Relaxed structures from a DFT study of the aqueous cleavage of the Si-H bond of SiH(SiH3)2-H (a cluster model of silicon) by F⁻; 3 further explicit waters

They can include metastable forms and fragments. Learned potentials proposed many of the starting structures.

The reactants' complex (1 F, 14 H, 3 O and 3 Si atoms, charge -1, singlet), relaxed in B3LYP-D4 in a continuum of water:
21
pbc="F F F"
Si 1.152 1.908 -1.134
Si 1.381 -0.427 -1.085
Si 1.912 -1.172 1.077
H 0.134 -1.079 -1.568
F -2.245 0.005 0.617
O -1.268 1.456 2.517
O -2.389 0.785 -1.846
O -1.588 -2.499 0.619
H 0.129 2.362 -0.16
H 2.453 2.534 -0.773
H 0.768 2.382 -2.49
H 2.484 -0.821 -2.008
H 1.937 -2.656 1.148
H 0.933 -0.662 2.07
H 3.259 -0.663 1.45
H -0.354 1.156 2.631
H -1.628 0.889 1.776
H -1.799 0.195 -2.336
H -2.319 0.481 -0.897
H -1.83 -1.53 0.607
H -1.121 -2.644 -0.216

The products' complex (1 F, 14 H, 3 O and 3 Si atoms, charge -1, singlet), relaxed in B3LYP-D4 in a continuum of water:
21
pbc="F F F"
Si -0.429 -2.122 -1.232
Si -1 -0.084 -0.197
Si -0.67 1.929 -1.376
H 2.249 0.347 -2.024
F -2.598 -0.205 -1.079
O 0.544 0.046 0.804
O 0.448 2.17 2.485
O 0.806 -1.971 2.584
H 0.939 -2.627 -0.912
H -1.38 -3.21 -0.854
H -0.503 -2.013 -2.719
H -1.754 -0.084 1.087
H 0.651 2.584 -1.145
H -0.788 1.72 -2.849
H -1.71 2.942 -1.022
H 2.378 -0.375 -1.82
H 1.357 0.092 0.277
H -0.489 2.243 2.719
H 0.49 1.391 1.87
H 0.737 -1.561 3.459
H 0.722 -1.215 1.944

An intermediate (1 F, 14 H, 3 O and 3 Si atoms, charge -1, singlet), relaxed in B3LYP-D4 in a continuum of water:
21
pbc="F F F"
Si 1.012 -2.001 0.228
Si -1.046 -1.378 1.159
Si -2.31 0.27 0.074
H -1.526 -1.991 2.433
F -0.199 -0.071 2.281
O 2.194 1.459 -1.03
O 0.954 2.075 1.319
O 0.346 0.866 -2.99
H 2.213 -1.202 0.613
H 0.923 -1.952 -1.261
H 1.328 -3.42 0.573
H -1.75 -2.462 0.266
H -3.772 0.033 0.271
H -2.084 0.165 -1.401
H -2.06 1.694 0.439
H 2.751 0.691 -0.833
H 1.744 1.67 -0.172
H 0.237 2.704 1.149
H 0.504 1.268 1.685
H 0.987 1.052 -2.262
H -0.445 0.531 -2.54
